Relaxed surfaces of Pb2Ca5O8 (Immm)

Miller indices refer to the conventional cell with roughly a = 6.9 Å, b = 6.8 Å, c = 9.7 Å. A slab's termination, or an adsorbate's site, needn't be the most stable one. Unless it was free, the lattice is the bulk crystal's, which may come from another functional.

A (110) slab (15 Ca, 24 O and 6 Pb atoms), relaxed in r2SCAN with the first 15 atoms held:
45
Lattice="6.8782 0 0 0.0067 6.8782 0 0 0 27.4948" pbc="T T F"
O 1.69 1.688 12.375
Pb 0.136 0.136 12.452
Ca 3.575 0.136 12.452
O 5.447 1.706 12.452
Ca 0.14 3.575 12.452
O 1.711 5.445 12.452
O 5.468 5.463 12.528
O 0.113 0.113 14.649
O 3.675 0.105 14.884
Pb 1.892 1.89 14.884
Ca 5.331 1.89 14.884
O 0.109 3.675 14.884
Ca 1.895 5.329 14.884
Ca 5.334 5.329 14.884
O 3.67 3.667 15.12
O 5.011 5.006 7.454
Ca 3.502 0.091 7.576
O 1.995 1.993 7.598
Ca 0.094 3.502 7.576
O 5.055 1.988 7.71
Pb 3.507 3.504 7.699
O 1.993 5.053 7.71
O 3.486 3.483 9.887
O 3.477 0.165 9.986
Ca 1.821 1.819 10.011
Ca 5.254 1.84 10.047
O 0.168 3.476 9.986
Ca 1.845 5.252 10.047
Pb 5.281 5.276 9.992
O 0.162 0.162 10.26
Ca 3.645 0.17 17.288
O 2.072 2.07 17.346
O 5.195 2.059 17.268
Ca 0.174 3.645 17.288
O 2.064 5.193 17.268
Pb 3.63 3.627 17.353
O 5.193 5.188 17.455
O 3.528 3.525 19.535
O 3.571 0.24 19.556
Ca 1.843 1.842 19.627
Ca 5.39 1.855 19.576
O 0.243 3.571 19.556
Ca 1.86 5.388 19.576
O 0.195 0.195 19.831
Pb 5.43 5.425 19.937

A (101) slab (20 Ca, 32 O and 8 Pb atoms), relaxed in r2SCAN:
60
Lattice="6.813 0 0 0 11.9507 0 0 0 26.3272" pbc="T T F"
Pb 6.746 5.897 7.684
Ca 1.685 2.673 7.846
Ca 1.814 8.843 7.924
O 1.482 4.753 8.837
O 0.187 7.68 8.973
O 0.101 2.011 9.149
O 3.206 1.97 9.075
O 5.372 5.001 9.071
O 1.725 10.628 9.11
O 3.295 7.943 9.192
O 5.029 10.763 9.227
Ca 5.025 0.929 10.015
Ca 3.455 3.909 10.24
Pb 3.451 9.91 10.298
Ca 1.74 0.803 10.41
Pb 6.804 3.838 10.368
Ca 5.075 6.945 10.37
Ca 6.751 9.857 10.371
Ca 1.719 6.849 10.537
O 5.163 3.038 11.462
O 1.646 3.099 11.514
O 0.022 5.652 11.638
O 4.977 8.927 11.638
O 1.864 8.956 11.609
O 3.439 5.762 11.678
O 3.377 11.64 11.651
O 0.024 11.713 11.753
Pb 6.795 1.749 13.131
Ca 5.141 4.881 13.138
Ca 5.081 10.869 13.129
Ca 1.734 4.791 13.189
Pb 3.388 7.923 13.196
Ca 1.674 10.753 13.198
O 0.032 3.91 14.65
O 3.43 9.91 14.574
O 1.571 0.744 14.689
O 5.27 0.715 14.718
O 3.429 4.02 14.689
O 6.784 9.982 14.676
O 5.053 6.573 14.813
O 1.756 6.634 14.865
Ca 5.125 2.822 15.791
Ca 5.146 8.868 15.917
Ca 1.668 2.727 15.957
Pb 3.398 5.833 15.959
Pb 0.045 11.712 16.029
Ca 3.344 11.766 15.956
Ca 0.048 5.763 16.088
Ca 1.619 8.742 16.313
O 6.702 1.729 17.135
O 1.622 10.859 17.1
O 3.507 7.66 17.178
O 5.131 10.995 17.217
O 1.965 4.671 17.256
O 6.612 7.701 17.252
O 3.594 1.992 17.354
O 4.888 4.918 17.491
Ca 5.221 0.829 18.403
Ca 5.091 6.999 18.481
Pb 3.339 3.774 18.643

A (001) slab (15 Ca, 24 O and 6 Pb atoms), relaxed in r2SCAN with the first 15 atoms held:
45
Lattice="6.813 0 0 0 6.9493 0 0 0 27.3855" pbc="T T F"
Pb 3.407 0 12.371
O 1.815 1.96 12.371
O 4.998 1.96 12.371
Ca 0 3.475 12.371
Pb 3.407 3.475 12.371
O 1.815 4.989 12.371
O 4.998 4.989 12.371
O 3.407 3.475 14.589
O 0 3.475 14.71
Ca 1.703 1.737 14.802
Ca 5.11 1.737 14.802
Ca 1.703 5.212 14.802
Ca 5.11 5.212 14.802
O 3.407 0 14.894
O 0 0 15.014
Pb 0 3.475 7.311
Ca 3.407 0 7.497
O 1.54 1.485 7.635
O 5.273 1.485 7.635
O 1.54 5.465 7.635
O 5.273 5.465 7.635
Pb 0 0 7.721
O 3.407 0 9.821
O 0 3.475 9.816
O 0 0 9.894
Ca 1.704 1.741 9.947
Ca 5.109 1.741 9.947
Ca 1.704 5.209 9.947
Ca 5.109 5.209 9.947
O 3.407 3.475 10.173
Ca 3.407 0 17.233
O 1.595 1.513 17.24
O 5.218 1.513 17.24
Pb 0 3.475 17.245
O 1.595 5.437 17.24
O 5.218 5.437 17.24
Pb 0 0 17.258
O 0 0 19.496
O 3.407 0 19.57
Ca 1.776 1.791 19.576
Ca 5.037 1.791 19.576
Ca 1.776 5.158 19.576
Ca 5.037 5.158 19.576
O 0 3.475 19.678
O 3.407 3.475 19.799

A (103) slab (40 Ca, 64 O and 16 Pb atoms), relaxed in r2SCAN with the first 46 atoms held:
120
Lattice="11.9957 0 0 -3.8695 13.065 0 0 0 26.7686" pbc="T T F"
O 5.708 0.03 11.276
O 4.804 3.083 11.276
O 3.773 6.563 11.276
O 2.869 9.616 11.276
Pb 3.94 1.167 11.916
Ca 9.938 1.167 11.916
Ca 2.973 4.433 11.916
Ca 8.971 4.433 11.916
Pb 2.005 7.699 11.916
Ca 8.003 7.699 11.916
Ca 1.038 10.966 11.916
Ca 7.036 10.966 11.916
O 2.172 2.304 12.556
O 1.141 5.783 12.556
O 0.237 8.836 12.556
O -0.793 12.316 12.556
O 7.982 2.364 12.734
O 6.047 8.897 12.734
O 7.063 5.645 12.843
O 5.128 12.177 12.843
Pb 0.921 0.273 13.384
Ca 6.918 0.273 13.384
Ca 5.951 3.539 13.384
Pb -1.014 6.805 13.384
Ca 4.984 6.805 13.384
Ca 4.016 10.071 13.384
O 4.839 1.433 13.926
O 2.904 7.966 13.926
O 3.92 4.714 14.035
O 1.986 11.246 14.035
O 10.761 1.295 14.213
O 9.73 4.774 14.213
O 8.826 7.827 14.213
O 7.795 11.307 14.213
Ca 2.932 2.645 14.853
Ca 8.929 2.645 14.853
Ca 1.964 5.911 14.853
Pb 7.962 5.911 14.853
Ca 0.997 9.177 14.853
Ca 6.995 9.177 14.853
Ca 0.03 12.443 14.853
Pb 6.027 12.443 14.853
O 8.129 0.515 15.493
O 7.098 3.995 15.493
O 6.194 7.048 15.493
O 5.164 10.527 15.493
Ca 5.457 6.784 7.648
Pb -1.082 10.332 7.606
Ca 7.433 0.287 7.701
O 4.411 5.052 8.065
O 2.471 11.582 8.091
O 5.764 1.576 8.359
O 3.803 8.065 8.386
O -2.096 8.528 8.381
O -2.917 11.301 8.362
O -0.207 1.767 8.458
O -1.071 4.93 8.459
Ca 9.158 6.183 8.89
Ca 2.188 9.598 8.93
Ca 7.171 12.791 8.904
Pb 10.194 3.014 8.952
Ca 4.024 3.093 8.953
Ca 2.727 6.099 9.021
O 7.194 7.536 8.957
O 9.063 1.055 9.093
Pb 8.058 9.484 9.056
Ca 0.936 12.773 9.144
O 8.395 4.096 9.569
O 6.419 10.662 9.557
O -0.12 10.624 9.671
O 1.996 4.128 9.906
O 2.936 0.835 9.952
O 1.013 7.462 9.95
Pb 6.965 2.254 10.244
Pb 4.909 8.569 10.334
Ca 1.015 2.122 10.372
Ca 0.02 5.232 10.458
Ca -0.957 8.556 10.51
Ca -1.988 11.868 10.545
O 10.859 3.161 11.043
O 8.889 9.674 11.036
O 9.873 6.547 11.071
O 7.966 12.973 11.077
O 2.024 0.553 15.695
O 1.065 3.813 15.723
O 0.066 7.198 15.703
O -0.813 10.353 15.739
Ca -2.938 11.576 16.215
Ca -1.05 4.924 16.345
Ca -2.02 8.23 16.261
Ca -0.157 1.782 16.382
Pb 4.856 5.046 16.499
Pb 3.055 11.759 16.476
O 8.924 6.25 16.834
O 7.048 12.714 16.805
O 9.908 2.909 16.873
O 8.164 9.534 17.085
O 2.652 5.921 17.184
O 0.703 12.528 17.229
O 3.729 3.008 17.641
Ca 6.151 10.735 17.632
Ca 8.129 4.166 17.685
Pb -0.025 10.635 17.725
Pb 1.714 4.055 17.809
Ca 6.736 7.342 17.809
Ca 2.782 0.831 17.866
Ca 8.841 0.998 17.866
Ca 0.872 7.272 17.877
O 1.761 9.486 17.855
O 1.05 2.143 18.309
O 0.07 5.267 18.319
O 6.206 5.216 18.418
O -1.048 8.826 18.387
O -1.869 11.603 18.411
O 4.316 11.801 18.383
O 7.36 2.347 18.682
O 5.476 8.922 18.681
Ca 5.514 3.232 19.076
Ca 3.631 9.817 19.113
Pb -2.881 9.776 19.159
